Relaxed structures from a DFT study of these cases:
- bulk tetragonal (P4mm) PbTiO3; stress-free
- bulk fcc Pt; stress-free
- a shorted capacitor of tetragonal (P4mm) PbTiO3 (001) between Pt(001) electrodes; 9 cation planes thick, ending in PbO, fcc Pt strained to fit the film, abrupt single-domain model

They can include metastable forms, forms that only their symmetry keeps from distorting, and reference structures, such as a clean host or a free molecule. Many lattices were held, and may come from another functional. Learned potentials proposed many of the starting structures, and made any amorphous part.

A periodic stack of film and electrode (13 O, 5 Pb, 10 Pt and 4 Ti atoms), relaxed in r2SCAN+rVV10 with its third lattice vector free:
32
Lattice="3.8785 0 0 0 3.8785 0 0 0 29.9467" pbc="T T T"
O 1.939 0 1.599
O 0 1.939 1.599
Ti 1.939 1.939 1.893
O 1.939 1.939 3.672
Pb 0 0 4.094
O 1.939 0 5.718
O 0 1.939 5.718
Ti 1.939 1.939 6.033
O 1.939 1.939 7.814
Pb 0 0 8.237
O 1.939 0 9.86
O 0 1.939 9.86
Ti 1.939 1.939 10.175
O 1.939 1.939 11.956
Pb 0 0 12.389
O 1.939 0 14.015
O 0 1.939 14.015
Ti 1.939 1.939 14.334
O 1.939 1.939 16.127
Pb 0 0 16.578
Pt 0 0 19.248
Pt 1.939 1.939 19.296
Pt 1.939 0 21.268
Pt 0 1.939 21.268
Pt 1.939 1.939 23.24
Pt 0 0 23.326
Pt 1.939 0 25.294
Pt 0 1.939 25.294
Pt 0 0 27.186
Pt 1.939 1.939 27.487
O 1.939 1.939 29.478
Pb 0 0 29.929
